Relaxed structures from a DFT study of the reaction AsCl3(g) → AsCl2* + Cl* (dissociative adsorption) at two neighbouring rebonded atoms at a step's foot (bare Si and bare Si) on otherwise H-covered Si(001)-2×1 with rebonded SB steps

They can include metastable forms and reference structures, such as a clean host or a free molecule. Learned potentials proposed many of the starting structures, and made any amorphous part.

A slab (AsCl3H90Si204), relaxed in r2SCAN+rVV10 with the first 128 atoms held:
298
Lattice="15.3748 0 0 0 30.7495 0 0 0 27.5" pbc="T T F"
H 1.922 0.789 6
H 5.766 0.789 6
H 9.609 0.789 6
H 13.453 0.789 6
H 1.922 3.055 6
H 5.766 3.055 6
H 9.609 3.055 6
H 13.453 3.055 6
H 1.922 4.633 6
H 5.766 4.633 6
H 9.609 4.633 6
H 13.453 4.633 6
H 1.922 6.899 6
H 5.766 6.899 6
H 9.609 6.899 6
H 13.453 6.899 6
H 1.922 8.476 6
H 5.766 8.476 6
H 9.609 8.476 6
H 13.453 8.476 6
H 1.922 10.742 6
H 5.766 10.742 6
H 9.609 10.742 6
H 13.453 10.742 6
H 1.922 12.32 6
H 5.766 12.32 6
H 9.609 12.32 6
H 13.453 12.32 6
H 1.922 14.586 6
H 5.766 14.586 6
H 9.609 14.586 6
H 13.453 14.586 6
H 1.922 16.164 6
H 5.766 16.164 6
H 9.609 16.164 6
H 13.453 16.164 6
H 1.922 18.43 6
H 5.766 18.43 6
H 9.609 18.43 6
H 13.453 18.43 6
H 1.922 20.007 6
H 5.766 20.007 6
H 9.609 20.007 6
H 13.453 20.007 6
H 1.922 22.273 6
H 5.766 22.273 6
H 9.609 22.273 6
H 13.453 22.273 6
H 1.922 23.851 6
H 5.766 23.851 6
H 9.609 23.851 6
H 13.453 23.851 6
H 1.922 26.117 6
H 5.766 26.117 6
H 9.609 26.117 6
H 13.453 26.117 6
H 1.922 27.695 6
H 5.766 27.695 6
H 9.609 27.695 6
H 13.453 27.695 6
H 1.922 29.961 6
H 5.766 29.961 6
H 9.609 29.961 6
H 13.453 29.961 6
Si 1.922 1.922 6.968
Si 5.766 1.922 6.968
Si 9.609 1.922 6.968
Si 13.453 1.922 6.968
Si 1.922 5.766 6.968
Si 5.766 5.766 6.968
Si 9.609 5.766 6.968
Si 13.453 5.766 6.968
Si 1.922 9.609 6.968
Si 5.766 9.609 6.968
Si 9.609 9.609 6.968
Si 13.453 9.609 6.968
Si 1.922 13.453 6.968
Si 5.766 13.453 6.968
Si 9.609 13.453 6.968
Si 13.453 13.453 6.968
Si 1.922 17.297 6.968
Si 5.766 17.297 6.968
Si 9.609 17.297 6.968
Si 13.453 17.297 6.968
Si 1.922 21.14 6.968
Si 5.766 21.14 6.968
Si 9.609 21.14 6.968
Si 13.453 21.14 6.968
Si 1.922 24.984 6.968
Si 5.766 24.984 6.968
Si 9.609 24.984 6.968
Si 13.453 24.984 6.968
Si 1.922 28.828 6.968
Si 5.766 28.828 6.968
Si 9.609 28.828 6.968
Si 13.453 28.828 6.968
Si 0 1.922 8.327
Si 3.844 1.922 8.327
Si 7.687 1.922 8.327
Si 11.531 1.922 8.327
Si 0 5.766 8.327
Si 3.844 5.766 8.327
Si 7.687 5.766 8.327
Si 11.531 5.766 8.327
Si 0 9.609 8.327
Si 3.844 9.609 8.327
Si 7.687 9.609 8.327
Si 11.531 9.609 8.327
Si 0 13.453 8.327
Si 3.844 13.453 8.327
Si 7.687 13.453 8.327
Si 11.531 13.453 8.327
Si 0 17.297 8.327
Si 3.844 17.297 8.327
Si 7.687 17.297 8.327
Si 11.531 17.297 8.327
Si 0 21.14 8.327
Si 3.844 21.14 8.327
Si 7.687 21.14 8.327
Si 11.531 21.14 8.327
Si 0 24.984 8.327
Si 3.844 24.984 8.327
Si 7.687 24.984 8.327
Si 11.531 24.984 8.327
Si 0 28.828 8.327
Si 3.844 28.828 8.327
Si 7.687 28.828 8.327
Si 11.531 28.828 8.327
Si 0 3.844 9.63
Si 3.843 3.844 9.63
Si 7.689 3.844 9.632
Si 11.529 3.844 9.632
Si 3.87 11.521 9.629
Si 7.648 11.53 9.605
Si 11.57 11.53 9.605
Si 15.349 11.521 9.629
Si 3.863 26.911 9.616
Si 7.668 26.911 9.616
Si 11.551 26.911 9.616
Si 15.355 26.911 9.616
Si 3.866 15.381 9.669
Si 7.657 15.384 9.665
Si 11.561 15.383 9.665
Si 15.352 15.381 9.669
Si 3.876 19.219 9.711
Si 7.654 19.219 9.711
Si 11.564 19.219 9.711
Si 15.342 19.219 9.711
Si 3.868 23.057 9.669
Si 7.662 23.057 9.669
Si 11.556 23.057 9.669
Si 15.35 23.057 9.669
Si 3.848 7.721 9.802
Si 7.674 7.71 9.784
Si 11.544 7.71 9.784
Si 15.372 7.721 9.801
Si 3.845 30.718 9.794
Si 7.685 30.718 9.794
Si 11.533 30.718 9.794
Si 15.373 30.718 9.794
Si 9.609 11.564 10.81
Si 1.922 3.843 10.945
Si 5.765 3.841 10.944
Si 9.609 3.847 10.95
Si 13.453 3.841 10.944
Si 1.922 11.494 10.877
Si 9.609 15.418 10.936
Si 1.922 26.94 10.869
Si 9.609 26.942 10.869
Si 5.78 11.564 10.994
Si 13.438 11.565 10.993
Si 1.922 15.379 10.958
Si 1.922 19.218 11.007
Si 9.609 19.229 11.006
Si 1.922 23.056 10.953
Si 9.609 23.061 10.952
Si 5.765 26.857 10.958
Si 13.453 26.857 10.958
Si 5.763 15.429 11.073
Si 13.456 15.43 11.073
Si 5.765 23.01 11.073
Si 13.453 23.01 11.073
Si 9.609 7.714 11.184
Si 1.922 7.757 11.242
Si 5.765 19.219 11.174
Si 13.453 19.219 11.174
Si 1.922 30.679 11.234
Si 5.765 30.658 11.244
Si 9.609 30.679 11.233
Si 13.454 30.658 11.244
Si 5.772 7.773 11.262
Si 13.447 7.772 11.26
Si 9.608 13.44 12.133
Si 1.922 13.392 12.169
Si 1.922 25.043 12.161
Si 9.609 25.046 12.161
Si 9.602 9.829 12.346
Si 5.76 13.474 12.344
Si 13.46 13.475 12.343
Si 1.922 17.269 12.306
Si 9.609 17.286 12.308
Si 1.922 21.168 12.304
Si 9.609 21.176 12.305
Si 5.766 24.967 12.338
Si 13.453 24.967 12.338
Si 1.922 2.009 12.428
Si 5.765 2.001 12.425
Si 9.609 2.007 12.427
Si 13.453 2.001 12.425
Si 1.922 5.675 12.432
Si 5.767 5.675 12.432
Si 9.609 5.674 12.447
Si 13.451 5.675 12.433
Si 1.922 9.849 12.535
Si 1.922 28.588 12.525
Si 9.609 28.589 12.525
Si 5.791 9.859 12.627
Si 13.432 9.857 12.624
Si 5.764 17.274 12.558
Si 13.454 17.274 12.558
Si 5.765 21.166 12.556
Si 13.453 21.166 12.556
Si 5.765 28.557 12.559
Si 13.453 28.558 12.559
Si 7.764 13.173 13.544
Si 11.454 13.177 13.54
Si 3.845 2.635 13.642
Si 7.686 2.631 13.64
Si 11.533 2.633 13.64
Si 15.373 2.636 13.642
Si -0.001 5.047 13.646
Si 3.845 5.046 13.646
Si 11.387 10.681 13.631
Si 0.064 13.135 13.581
Si 3.781 13.134 13.581
Si 0.063 25.304 13.567
Si 3.781 25.304 13.567
Si 7.75 25.305 13.567
Si 11.469 25.305 13.567
Si 7.683 5.041 13.654
Si 11.535 5.043 13.654
Si 7.832 10.675 13.657
Si 0.024 27.802 13.736
Si 3.82 27.802 13.736
Si 7.711 27.804 13.736
Si 11.507 27.804 13.736
Si 0.025 10.637 13.765
Si 3.82 10.636 13.764
Si 0.117 17.182 13.807
Si 3.727 17.182 13.807
Si 7.802 17.187 13.806
Si 11.416 17.188 13.806
Si 0.116 21.257 13.804
Si 3.728 21.257 13.804
Si 7.802 21.261 13.804
Si 11.416 21.261 13.804
Si 0.712 15.072 14.91
Si 3.133 15.072 14.909
Si 8.4 15.079 14.91
Si 10.816 15.08 14.911
Si 0.712 23.371 14.901
Si 3.132 23.371 14.901
Si 8.399 23.373 14.902
Si 10.82 23.373 14.902
H -0.001 2.107 15.038
H 3.845 2.107 15.038
H 7.686 2.1 15.035
H 11.532 2.102 15.036
H 0 5.573 15.043
H 3.844 5.572 15.043
Si 0.715 19.221 14.982
Si 3.129 19.22 14.982
Si 8.401 19.225 14.983
Si 10.817 19.225 14.983
H 7.674 5.55 15.055
H 11.543 5.554 15.055
H 0.039 28.293 15.146
H 3.804 28.293 15.146
H 7.726 28.295 15.146
H 11.492 28.295 15.146
H 0.062 10.153 15.175
H 3.779 10.153 15.174
Cl 9.553 8.028 15.488
As 9.627 10.226 15.575
H 0.225 15.073 16.321
H 3.619 15.073 16.321
H 7.897 15.06 16.315
H 11.321 15.059 16.314
H 0.227 23.369 16.314
H 3.617 23.369 16.314
H 7.914 23.372 16.315
H 11.304 23.372 16.315
H 0.22 19.22 16.391
H 3.623 19.22 16.391
H 7.908 19.224 16.392
H 11.31 19.224 16.392
Cl 11.294 10.432 17.131
Cl 8.093 10.651 17.199

A slab (AsCl3H90Si204), relaxed in r2SCAN+rVV10 with the first 128 atoms held:
298
Lattice="15.3748 0 0 0 30.7495 0 0 0 27.5" pbc="T T F"
H 1.922 0.789 6
H 5.766 0.789 6
H 9.609 0.789 6
H 13.453 0.789 6
H 1.922 3.055 6
H 5.766 3.055 6
H 9.609 3.055 6
H 13.453 3.055 6
H 1.922 4.633 6
H 5.766 4.633 6
H 9.609 4.633 6
H 13.453 4.633 6
H 1.922 6.899 6
H 5.766 6.899 6
H 9.609 6.899 6
H 13.453 6.899 6
H 1.922 8.476 6
H 5.766 8.476 6
H 9.609 8.476 6
H 13.453 8.476 6
H 1.922 10.742 6
H 5.766 10.742 6
H 9.609 10.742 6
H 13.453 10.742 6
H 1.922 12.32 6
H 5.766 12.32 6
H 9.609 12.32 6
H 13.453 12.32 6
H 1.922 14.586 6
H 5.766 14.586 6
H 9.609 14.586 6
H 13.453 14.586 6
H 1.922 16.164 6
H 5.766 16.164 6
H 9.609 16.164 6
H 13.453 16.164 6
H 1.922 18.43 6
H 5.766 18.43 6
H 9.609 18.43 6
H 13.453 18.43 6
H 1.922 20.007 6
H 5.766 20.007 6
H 9.609 20.007 6
H 13.453 20.007 6
H 1.922 22.273 6
H 5.766 22.273 6
H 9.609 22.273 6
H 13.453 22.273 6
H 1.922 23.851 6
H 5.766 23.851 6
H 9.609 23.851 6
H 13.453 23.851 6
H 1.922 26.117 6
H 5.766 26.117 6
H 9.609 26.117 6
H 13.453 26.117 6
H 1.922 27.695 6
H 5.766 27.695 6
H 9.609 27.695 6
H 13.453 27.695 6
H 1.922 29.961 6
H 5.766 29.961 6
H 9.609 29.961 6
H 13.453 29.961 6
Si 1.922 1.922 6.968
Si 5.766 1.922 6.968
Si 9.609 1.922 6.968
Si 13.453 1.922 6.968
Si 1.922 5.766 6.968
Si 5.766 5.766 6.968
Si 9.609 5.766 6.968
Si 13.453 5.766 6.968
Si 1.922 9.609 6.968
Si 5.766 9.609 6.968
Si 9.609 9.609 6.968
Si 13.453 9.609 6.968
Si 1.922 13.453 6.968
Si 5.766 13.453 6.968
Si 9.609 13.453 6.968
Si 13.453 13.453 6.968
Si 1.922 17.297 6.968
Si 5.766 17.297 6.968
Si 9.609 17.297 6.968
Si 13.453 17.297 6.968
Si 1.922 21.14 6.968
Si 5.766 21.14 6.968
Si 9.609 21.14 6.968
Si 13.453 21.14 6.968
Si 1.922 24.984 6.968
Si 5.766 24.984 6.968
Si 9.609 24.984 6.968
Si 13.453 24.984 6.968
Si 1.922 28.828 6.968
Si 5.766 28.828 6.968
Si 9.609 28.828 6.968
Si 13.453 28.828 6.968
Si 0 1.922 8.327
Si 3.844 1.922 8.327
Si 7.687 1.922 8.327
Si 11.531 1.922 8.327
Si 0 5.766 8.327
Si 3.844 5.766 8.327
Si 7.687 5.766 8.327
Si 11.531 5.766 8.327
Si 0 9.609 8.327
Si 3.844 9.609 8.327
Si 7.687 9.609 8.327
Si 11.531 9.609 8.327
Si 0 13.453 8.327
Si 3.844 13.453 8.327
Si 7.687 13.453 8.327
Si 11.531 13.453 8.327
Si 0 17.297 8.327
Si 3.844 17.297 8.327
Si 7.687 17.297 8.327
Si 11.531 17.297 8.327
Si 0 21.14 8.327
Si 3.844 21.14 8.327
Si 7.687 21.14 8.327
Si 11.531 21.14 8.327
Si 0 24.984 8.327
Si 3.844 24.984 8.327
Si 7.687 24.984 8.327
Si 11.531 24.984 8.327
Si 0 28.828 8.327
Si 3.844 28.828 8.327
Si 7.687 28.828 8.327
Si 11.531 28.828 8.327
Si 0 3.843 9.63
Si 3.844 3.843 9.63
Si 7.691 3.843 9.631
Si 11.528 3.843 9.631
Si 3.875 11.518 9.635
Si 7.651 11.531 9.606
Si 11.568 11.531 9.606
Si 15.343 11.518 9.635
Si 3.863 26.911 9.615
Si 7.668 26.911 9.615
Si 11.551 26.911 9.615
Si 15.355 26.911 9.615
Si 3.868 15.382 9.67
Si 7.662 15.383 9.67
Si 11.557 15.383 9.67
Si 15.351 15.382 9.67
Si 3.875 19.22 9.709
Si 7.654 19.221 9.709
Si 11.565 19.221 9.709
Si 15.343 19.22 9.709
Si 3.868 23.057 9.668
Si 7.662 23.058 9.668
Si 11.557 23.058 9.668
Si 15.35 23.057 9.668
Si 3.848 7.72 9.803
Si 7.679 7.71 9.779
Si 11.54 7.71 9.779
Si 15.37 7.72 9.803
Si -0.001 30.718 9.793
Si 3.845 30.718 9.793
Si 7.685 30.718 9.792
Si 11.533 30.718 9.792
Si 9.609 11.572 10.813
Si 1.922 3.842 10.944
Si 5.767 3.838 10.942
Si 9.609 3.846 10.949
Si 13.452 3.838 10.942
Si 1.922 11.495 10.876
Si 9.609 23.066 10.949
Si 1.922 26.94 10.868
Si 9.609 26.943 10.867
Si 5.79 11.564 11.008
Si 13.429 11.564 11.008
Si 1.922 15.381 10.957
Si 9.609 15.423 10.953
Si 1.922 19.221 11.006
Si 9.609 19.238 11
Si 1.922 23.058 10.952
Si 5.765 26.858 10.957
Si 13.453 26.858 10.957
Si 5.765 15.436 11.074
Si 13.453 15.436 11.074
Si 5.765 23.013 11.071
Si 13.454 23.013 11.071
Si 9.609 7.712 11.179
Si 1.922 7.753 11.242
Si 5.763 19.226 11.17
Si 13.455 19.226 11.17
Si 1.922 30.679 11.232
Si 5.764 30.656 11.24
Si 9.609 30.677 11.229
Si 13.455 30.656 11.24
Si 5.777 7.76 11.261
Si 13.442 7.76 11.261
Si 1.922 13.393 12.167
Si 9.609 13.438 12.154
Si 1.922 25.044 12.161
Si 9.609 25.05 12.16
Si 9.611 9.83 12.344
Si 5.767 13.482 12.348
Si 13.451 13.482 12.348
Si 1.922 17.272 12.305
Si 9.609 17.305 12.308
Si 1.922 21.17 12.304
Si 9.609 21.184 12.301
Si 5.766 24.969 12.338
Si 13.453 24.969 12.338
Si 1.922 2.008 12.427
Si 5.765 1.996 12.421
Si 9.609 2.002 12.418
Si 13.454 1.996 12.421
Si 1.922 5.671 12.434
Si 5.772 5.666 12.436
Si 9.61 5.673 12.45
Si 13.447 5.666 12.436
Si 1.922 9.847 12.532
Si 1.922 28.589 12.524
Si 9.609 28.592 12.522
Si 5.788 9.84 12.641
Si 13.431 9.84 12.641
Si 5.767 17.286 12.555
Si 13.452 17.286 12.555
Si 5.766 21.171 12.555
Si 13.453 21.171 12.555
Si 5.765 28.559 12.557
Si 13.454 28.559 12.557
Si 3.847 2.632 13.64
Si 7.686 2.622 13.633
Si 11.533 2.622 13.633
Si 15.372 2.632 13.64
Si 3.846 5.043 13.645
Si 15.373 5.043 13.645
Si 7.824 10.716 13.644
Si 11.395 10.716 13.649
Si 0.061 13.142 13.578
Si 3.782 13.142 13.578
Si 7.761 13.21 13.574
Si 11.457 13.21 13.574
Si 0.062 25.305 13.567
Si 3.781 25.305 13.567
Si 7.75 25.312 13.566
Si 11.469 25.312 13.566
Si 7.689 5.03 13.656
Si 11.531 5.029 13.656
Si 0.024 27.804 13.736
Si 3.82 27.804 13.736
Si 7.711 27.808 13.734
Si 11.507 27.808 13.734
Si 0.028 10.641 13.766
Si 3.816 10.642 13.766
Si 0.115 17.188 13.803
Si 3.729 17.188 13.803
Si 7.801 17.219 13.805
Si 11.418 17.219 13.805
Si 0.115 21.261 13.803
Si 3.728 21.261 13.803
Si 7.804 21.276 13.801
Si 11.415 21.276 13.801
Cl 9.61 7.907 14.748
Si 0.711 15.079 14.907
Si 3.132 15.079 14.907
Si 8.402 15.128 14.914
Si 10.817 15.127 14.913
Si 0.712 23.373 14.901
Si 3.132 23.373 14.901
Si 8.399 23.385 14.901
Si 10.82 23.385 14.901
H -0.001 2.103 15.036
H 3.845 2.103 15.036
H 7.686 2.085 15.026
H 11.533 2.085 15.026
H -0.001 5.568 15.043
H 3.845 5.568 15.043
Si 0.715 19.225 14.981
Si 3.129 19.225 14.981
Si 10.817 19.25 14.981
Si 8.402 19.25 14.981
H 7.668 5.52 15.061
H 11.552 5.518 15.062
H 0.039 28.295 15.145
H 3.804 28.295 15.145
H 7.727 28.299 15.143
H 11.492 28.299 15.143
H 0.072 10.159 15.177
H 3.772 10.159 15.177
As 9.614 10.22 15.427
Cl 9.606 12.46 16.284
H 0.225 15.077 16.319
H 3.618 15.076 16.319
H 7.88 15.117 16.308
H 11.339 15.116 16.308
H 0.227 23.37 16.314
H 3.617 23.37 16.314
H 7.912 23.38 16.313
H 11.306 23.38 16.313
H 0.22 19.221 16.39
H 3.624 19.221 16.39
H 7.906 19.246 16.39
H 11.313 19.246 16.39
Cl 9.634 9.516 17.512

A slab (AsCl3H90Si204), relaxed in r2SCAN+rVV10 with the first 128 atoms held:
298
Lattice="15.3748 0 0 0 30.7495 0 0 0 27.5" pbc="T T F"
H 1.922 0.789 6
H 5.766 0.789 6
H 9.609 0.789 6
H 13.453 0.789 6
H 1.922 3.055 6
H 5.766 3.055 6
H 9.609 3.055 6
H 13.453 3.055 6
H 1.922 4.633 6
H 5.766 4.633 6
H 9.609 4.633 6
H 13.453 4.633 6
H 1.922 6.899 6
H 5.766 6.899 6
H 9.609 6.899 6
H 13.453 6.899 6
H 1.922 8.476 6
H 5.766 8.476 6
H 9.609 8.476 6
H 13.453 8.476 6
H 1.922 10.742 6
H 5.766 10.742 6
H 9.609 10.742 6
H 13.453 10.742 6
H 1.922 12.32 6
H 5.766 12.32 6
H 9.609 12.32 6
H 13.453 12.32 6
H 1.922 14.586 6
H 5.766 14.586 6
H 9.609 14.586 6
H 13.453 14.586 6
H 1.922 16.164 6
H 5.766 16.164 6
H 9.609 16.164 6
H 13.453 16.164 6
H 1.922 18.43 6
H 5.766 18.43 6
H 9.609 18.43 6
H 13.453 18.43 6
H 1.922 20.007 6
H 5.766 20.007 6
H 9.609 20.007 6
H 13.453 20.007 6
H 1.922 22.273 6
H 5.766 22.273 6
H 9.609 22.273 6
H 13.453 22.273 6
H 1.922 23.851 6
H 5.766 23.851 6
H 9.609 23.851 6
H 13.453 23.851 6
H 1.922 26.117 6
H 5.766 26.117 6
H 9.609 26.117 6
H 13.453 26.117 6
H 1.922 27.695 6
H 5.766 27.695 6
H 9.609 27.695 6
H 13.453 27.695 6
H 1.922 29.961 6
H 5.766 29.961 6
H 9.609 29.961 6
H 13.453 29.961 6
Si 1.922 1.922 6.968
Si 5.766 1.922 6.968
Si 9.609 1.922 6.968
Si 13.453 1.922 6.968
Si 1.922 5.766 6.968
Si 5.766 5.766 6.968
Si 9.609 5.766 6.968
Si 13.453 5.766 6.968
Si 1.922 9.609 6.968
Si 5.766 9.609 6.968
Si 9.609 9.609 6.968
Si 13.453 9.609 6.968
Si 1.922 13.453 6.968
Si 5.766 13.453 6.968
Si 9.609 13.453 6.968
Si 13.453 13.453 6.968
Si 1.922 17.297 6.968
Si 5.766 17.297 6.968
Si 9.609 17.297 6.968
Si 13.453 17.297 6.968
Si 1.922 21.14 6.968
Si 5.766 21.14 6.968
Si 9.609 21.14 6.968
Si 13.453 21.14 6.968
Si 1.922 24.984 6.968
Si 5.766 24.984 6.968
Si 9.609 24.984 6.968
Si 13.453 24.984 6.968
Si 1.922 28.828 6.968
Si 5.766 28.828 6.968
Si 9.609 28.828 6.968
Si 13.453 28.828 6.968
Si 0 1.922 8.327
Si 3.844 1.922 8.327
Si 7.687 1.922 8.327
Si 11.531 1.922 8.327
Si 0 5.766 8.327
Si 3.844 5.766 8.327
Si 7.687 5.766 8.327
Si 11.531 5.766 8.327
Si 0 9.609 8.327
Si 3.844 9.609 8.327
Si 7.687 9.609 8.327
Si 11.531 9.609 8.327
Si 0 13.453 8.327
Si 3.844 13.453 8.327
Si 7.687 13.453 8.327
Si 11.531 13.453 8.327
Si 0 17.297 8.327
Si 3.844 17.297 8.327
Si 7.687 17.297 8.327
Si 11.531 17.297 8.327
Si 0 21.14 8.327
Si 3.844 21.14 8.327
Si 7.687 21.14 8.327
Si 11.531 21.14 8.327
Si 0 24.984 8.327
Si 3.844 24.984 8.327
Si 7.687 24.984 8.327
Si 11.531 24.984 8.327
Si 0 28.828 8.327
Si 3.844 28.828 8.327
Si 7.687 28.828 8.327
Si 11.531 28.828 8.327
Si 0 3.844 9.63
Si 3.843 3.844 9.63
Si 7.689 3.844 9.632
Si 11.529 3.844 9.632
Si 3.872 11.521 9.63
Si 7.646 11.53 9.605
Si 11.569 11.531 9.604
Si 15.35 11.521 9.629
Si 3.863 26.911 9.616
Si 7.668 26.911 9.616
Si 11.551 26.911 9.616
Si 15.355 26.911 9.616
Si 3.867 15.381 9.669
Si 7.657 15.384 9.666
Si 11.561 15.383 9.665
Si 15.352 15.381 9.669
Si 3.876 19.219 9.711
Si 7.654 19.219 9.711
Si 11.564 19.219 9.711
Si 15.342 19.219 9.711
Si 3.868 23.057 9.669
Si 7.662 23.057 9.669
Si 11.556 23.057 9.669
Si 15.35 23.057 9.669
Si 3.849 7.721 9.803
Si 7.673 7.709 9.783
Si 11.544 7.71 9.783
Si 15.373 7.72 9.801
Si 3.845 30.718 9.794
Si 7.685 30.719 9.794
Si 11.533 30.718 9.794
Si 15.373 30.719 9.794
Si 9.608 11.565 10.808
Si 1.922 3.843 10.945
Si 5.765 3.842 10.944
Si 13.453 3.842 10.944
Si 1.923 11.494 10.877
Si 9.609 15.418 10.936
Si 1.922 26.94 10.869
Si 9.609 26.942 10.869
Si 9.609 3.847 10.95
Si 5.781 11.563 10.996
Si 13.438 11.566 10.992
Si 1.922 15.378 10.958
Si 1.922 19.218 11.007
Si 9.609 19.229 11.007
Si 1.922 23.056 10.953
Si 9.609 23.061 10.952
Si 5.765 26.857 10.957
Si 13.453 26.857 10.958
Si 5.763 15.429 11.074
Si 13.455 15.43 11.073
Si 5.765 23.01 11.073
Si 13.453 23.01 11.073
Si 9.608 7.713 11.182
Si 1.923 7.757 11.242
Si 5.765 19.219 11.174
Si 13.453 19.219 11.174
Si 1.922 30.679 11.234
Si 5.764 30.658 11.243
Si 9.61 30.679 11.233
Si 13.453 30.659 11.245
Si 5.773 7.775 11.264
Si 13.447 7.769 11.259
Si 9.604 13.439 12.133
Si 1.923 13.391 12.169
Si 1.922 25.043 12.161
Si 9.609 25.046 12.161
Si 9.587 9.83 12.341
Si 5.762 13.474 12.344
Si 13.46 13.474 12.344
Si 1.922 17.269 12.306
Si 9.608 17.285 12.308
Si 1.922 21.168 12.304
Si 9.609 21.176 12.305
Si 5.766 24.967 12.338
Si 13.453 24.967 12.338
Si 1.922 2.009 12.428
Si 5.764 2 12.424
Si 9.61 2.007 12.427
Si 13.452 2.002 12.426
Si 1.922 5.675 12.432
Si 5.767 5.676 12.433
Si 9.608 5.675 12.448
Si 13.451 5.675 12.433
Si 1.924 9.849 12.536
Si 1.922 28.588 12.525
Si 9.609 28.589 12.525
Si 5.798 9.861 12.631
Si 13.44 9.855 12.621
Si 5.765 17.274 12.558
Si 13.454 17.274 12.558
Si 5.765 21.166 12.556
Si 13.453 21.166 12.556
Si 5.765 28.557 12.559
Si 13.453 28.558 12.559
Si 7.763 13.171 13.547
Si 11.452 13.18 13.539
Si 3.845 2.635 13.642
Si 7.685 2.629 13.639
Si 11.532 2.635 13.642
Si 15.373 2.636 13.642
Si -0.001 5.047 13.647
Si 3.845 5.046 13.646
Si 11.388 10.682 13.605
Si 0.064 13.135 13.582
Si 3.782 13.134 13.58
Si 0.063 25.304 13.567
Si 3.781 25.304 13.567
Si 7.75 25.305 13.567
Si 11.469 25.305 13.567
Si 7.682 5.038 13.654
Si 11.534 5.046 13.656
Si 7.836 10.673 13.682
Si 0.024 27.802 13.736
Si 3.82 27.802 13.736
Si 7.711 27.804 13.736
Si 11.507 27.804 13.736
Si 0.028 10.638 13.767
Si 3.823 10.635 13.764
Si 0.117 17.182 13.807
Si 3.728 17.182 13.806
Si 7.802 17.187 13.807
Si 11.416 17.188 13.806
Si 0.116 21.257 13.804
Si 3.728 21.257 13.804
Si 7.803 21.261 13.804
Si 11.416 21.261 13.804
Si 0.712 15.072 14.91
Si 3.133 15.072 14.909
Si 8.397 15.078 14.911
Si 10.813 15.082 14.913
Si 0.712 23.371 14.901
Si 3.132 23.371 14.901
Si 8.399 23.373 14.902
Si 10.82 23.373 14.902
H -0.001 2.107 15.039
H 3.845 2.106 15.038
H 7.685 2.098 15.034
H 11.532 2.103 15.037
H 0 5.573 15.043
H 3.844 5.572 15.043
Si 0.715 19.221 14.982
Si 3.129 19.221 14.982
Si 8.401 19.225 14.983
Si 10.816 19.225 14.983
H 7.672 5.542 15.057
H 11.541 5.562 15.054
H 0.04 28.293 15.146
H 3.804 28.293 15.146
H 7.726 28.295 15.146
H 11.492 28.295 15.146
H 0.06 10.152 15.176
H 3.78 10.155 15.175
Cl 9.371 8.035 15.524
As 9.666 10.223 15.557
H 0.225 15.073 16.321
H 3.619 15.073 16.321
H 7.895 15.058 16.315
H 11.32 15.058 16.315
H 0.227 23.369 16.314
H 3.617 23.369 16.314
H 7.914 23.372 16.315
H 11.304 23.372 16.315
H 0.221 19.22 16.391
H 3.623 19.22 16.391
H 7.908 19.225 16.392
H 11.31 19.224 16.392
Cl 11.439 10.145 17.031
Cl 8.348 11.009 17.217
